Relaxed structures from a DFT study of a free-standing (111) film of 5 cation layers cut from cubic (Fm-3m) HfO2; at +3% biaxial strain, bare

They can include metastable forms, forms that only their symmetry keeps from distorting, and reference structures, such as a clean host or a free molecule. Many lattices were held, and may come from another functional. Learned potentials proposed many of the starting structures, and made any amorphous part.

A bulk crystal (HfO2), relaxed in r2SCAN+rVV10 with the lattice of the film's plane held:
{"group": "R-3m", "cell": {"a": 3.671, "c": 8.432}, "sites": [["Hf", "3a", 0, 0, 0], ["O", "6c", 0, 0, 0.2537]]}

A film (20 Hf and 40 O atoms), relaxed in r2SCAN+rVV10:
60
Lattice="7.3412 0 0 3.6706 6.3576 0 0 0 27.5" pbc="T T F"
O 6.063 0.616 7.022
O 7.327 4.675 7.262
O 3.69 4.191 7.419
O 1.907 0.847 7.461
Hf 5.5 5.15 7.933
Hf 9.119 5.325 8.046
Hf 7.319 1.717 8.133
Hf 3.485 2.212 8.208
O 5.524 2.826 8.622
O 9.001 3.095 8.617
O 4.144 0.372 8.936
O 3.731 6.266 9.024
O 5.93 5.042 9.868
O 7.322 2.155 10.289
O 3.535 2.424 10.274
O 9.158 5.091 10.257
Hf 9.009 3.15 10.825
Hf 5.477 3.199 10.845
Hf 7.337 6.273 10.909
Hf 7.233 0.025 11.034
O 1.79 0.787 11.535
O 5.466 0.999 11.455
O 4.049 4.526 11.677
O 7.263 4.284 11.761
O 2.053 3.075 12.825
O 3.721 0.227 13.08
O 5.386 2.985 13.061
O 7.235 0.099 13.234
Hf 1.85 1.089 13.748
Hf 5.468 1.066 13.699
Hf 3.67 4.237 13.751
Hf 7.365 4.21 13.8
O 5.639 5.246 14.264
O 7.507 2.281 14.426
O 9.073 5.097 14.427
O 3.479 2.263 14.675
O 5.584 1.009 15.739
O 3.727 4.716 15.826
O 1.624 0.885 15.956
O 7.315 4.184 16.045
Hf 5.583 5.22 16.464
Hf 7.271 2.077 16.59
Hf 3.73 1.962 16.673
Hf 9.208 5.288 16.653
O 3.706 0.006 17.213
O 5.34 3.06 17.236
O 2.165 3.211 17.223
O 6.912 0.247 17.631
O 5.396 5.3 18.475
O 7.426 2.723 18.564
O 3.691 1.931 18.883
O 8.865 5.142 18.871
Hf 2.011 3.069 19.289
Hf 7.003 6.141 19.365
Hf 5.561 3.146 19.453
Hf 10.886 6.28 19.566
O 1.618 1.018 20.031
O 3.618 4.235 20.082
O 5.895 1.27 20.239
O 6.681 4.504 20.478

A film (20 Hf and 40 O atoms), relaxed in r2SCAN+rVV10:
60
Lattice="7.3412 0 0 3.6706 6.3576 0 0 0 27.6" pbc="T T F"
O 1.188 0.352 7.017
O 7.309 4.67 7.293
O 5.399 0.707 7.492
O 3.752 4.08 7.451
Hf 9.179 4.928 7.949
Hf 7.346 1.521 8.109
Hf 5.524 5.171 8.092
Hf 3.831 2.11 8.218
O 1.771 2.714 8.197
O 5.731 2.923 8.702
O 3.13 0.325 9.067
O 3.549 6.12 9.103
O 8.671 4.731 9.883
O 3.687 2.664 10.216
O 7.55 2.055 10.312
O 5.451 4.96 10.356
Hf 5.714 2.947 10.819
Hf 7.385 6.074 10.906
O 5.486 0.754 11.116
Hf 1.875 3.113 11.063
Hf 3.857 6.343 11.078
O 2.062 0.893 11.612
O 7.307 4.145 11.889
O 3.148 4.637 11.958
O 5.016 2.74 12.79
O 7.349 0.685 13.143
O 3.884 0.082 13.223
O 1.785 2.936 13.212
Hf 2.033 0.925 13.743
Hf 3.736 4.039 13.823
Hf 5.561 1.136 13.942
Hf 7.517 4.362 13.915
O 5.49 5.116 13.944
O 9.401 5.214 14.477
O 3.596 2.15 14.821
O 6.845 2.675 14.872
O 1.345 0.728 15.698
O 7.345 5.07 15.986
O 5.47 0.955 16.103
O 3.912 4.424 16.095
Hf 9.375 5.295 16.583
Hf 7.429 2.021 16.729
Hf 3.847 2.361 16.855
O 1.835 3.134 16.92
Hf 5.578 5.474 16.85
O 5.76 3.212 17.413
O 7.264 0.113 17.703
O 3.124 0.673 17.777
O 8.629 5.197 18.49
O 3.697 3.038 18.927
O 7.581 2.351 18.952
O 5.43 5.267 18.964
Hf 5.782 3.239 19.47
Hf 9.212 3.669 19.625
Hf 3.583 0.048 19.672
Hf 0.174 0.267 19.713
O 5.426 1.214 20.007
O 1.962 1.045 20.45
O 7.278 4.429 20.499
O 3.001 5.033 20.583

A film (20 Hf and 40 O atoms), relaxed in r2SCAN+rVV10 with its symmetry held:
60
Lattice="7.3412 0 0 3.6706 6.3576 0 0 0 26.6" pbc="T T F"
O 1.835 1.06 6.992
O 5.506 1.06 6.992
O 3.671 4.238 6.992
O 7.341 4.238 6.992
Hf 3.671 2.119 7.715
Hf 7.341 2.119 7.715
Hf 5.506 5.298 7.715
Hf 9.176 5.298 7.715
O 0 0 8.392
O 3.671 0 8.392
O 1.835 3.179 8.392
O 5.506 3.179 8.392
O 3.671 2.119 9.793
O 7.341 2.119 9.793
O 5.506 5.298 9.793
O 9.176 5.298 9.793
Hf 0 0 10.48
Hf 3.671 0 10.48
Hf 1.835 3.179 10.48
Hf 5.506 3.179 10.48
O 1.835 1.06 11.153
O 5.506 1.06 11.153
O 3.671 4.238 11.153
O 7.341 4.238 11.153
O 0 0 12.631
O 3.671 0 12.631
O 1.835 3.179 12.631
O 5.506 3.179 12.631
Hf 1.835 1.06 13.3
Hf 5.506 1.06 13.3
Hf 3.671 4.238 13.3
Hf 7.341 4.238 13.3
O 3.671 2.119 13.969
O 7.341 2.119 13.969
O 5.506 5.298 13.969
O 9.176 5.298 13.969
O 1.835 1.06 15.447
O 5.506 1.06 15.447
O 3.671 4.238 15.447
O 7.341 4.238 15.447
Hf 3.671 2.119 16.12
Hf 7.341 2.119 16.12
Hf 5.506 5.298 16.12
Hf 9.176 5.298 16.12
O 0 0 16.807
O 3.671 0 16.807
O 1.835 3.179 16.807
O 5.506 3.179 16.807
O 3.671 2.119 18.208
O 7.341 2.119 18.208
O 5.506 5.298 18.208
O 9.176 5.298 18.208
Hf 0 0 18.885
Hf 3.671 0 18.885
Hf 1.835 3.179 18.885
Hf 5.506 3.179 18.885
O 1.835 1.06 19.608
O 5.506 1.06 19.608
O 3.671 4.238 19.608
O 7.341 4.238 19.608

A film (20 Hf and 40 O atoms), relaxed in r2SCAN+rVV10:
60
Lattice="7.3412 0 0 3.6706 6.3576 0 0 0 27.5" pbc="T T F"
O 7.564 4.952 7.005
O 3.392 4.007 7.26
O 5.63 1.057 7.425
O 2.072 1.243 7.4
Hf 3.888 2.172 7.915
Hf 9.286 5.24 8.025
Hf 5.956 5.456 8.102
Hf 7.451 1.904 8.183
O 5.902 3.373 8.535
O 3.978 6.247 8.615
O 8.719 3.373 8.944
O 3.747 0.117 9.016
O 3.811 2.614 9.857
O 7.127 1.819 10.237
O 9.443 5.442 10.181
O 5.578 5.191 10.312
Hf 5.585 3.114 10.826
Hf 3.877 6.21 10.807
Hf 2.008 3.211 10.895
Hf 7.446 6.232 11.02
O 2.107 1.178 11.415
O 7.606 4.236 11.474
O 5.108 1.196 11.75
O 3.663 4.168 11.759
O 7.431 0.196 12.834
O 5.821 3.215 12.924
O 9.056 3.058 13.198
O 7.125 6.187 13.183
Hf 1.8 0.996 13.72
Hf 7.388 4.188 13.697
Hf 5.53 1.138 13.78
Hf 3.607 4.312 13.806
O 3.885 2.31 14.319
O 9.284 5.43 14.306
O 5.208 5.242 14.567
O 7.25 1.91 14.674
O 2.237 0.92 15.744
O 7.349 4.305 15.744
O 3.403 4.259 16.027
O 5.226 0.948 16.09
Hf 3.557 2.257 16.479
Hf 8.996 5.275 16.608
Hf 7.129 2.272 16.696
Hf 5.422 5.366 16.672
O 5.425 3.291 17.188
O 0.216 0.308 17.266
O 8.911 3.034 17.317
O 7.194 5.86 17.645
O 3.592 2 18.482
O 9.631 5.109 18.555
O 7.03 2.237 18.887
O 5.106 5.107 18.971
Hf 7.228 0.22 19.318
Hf 5.049 3.022 19.398
Hf 9.062 3.241 19.474
Hf 7.119 6.309 19.586
O 5.266 0.881 20.102
O 1.707 1.068 20.076
O 7.62 4.476 20.243
O 3.442 3.525 20.495
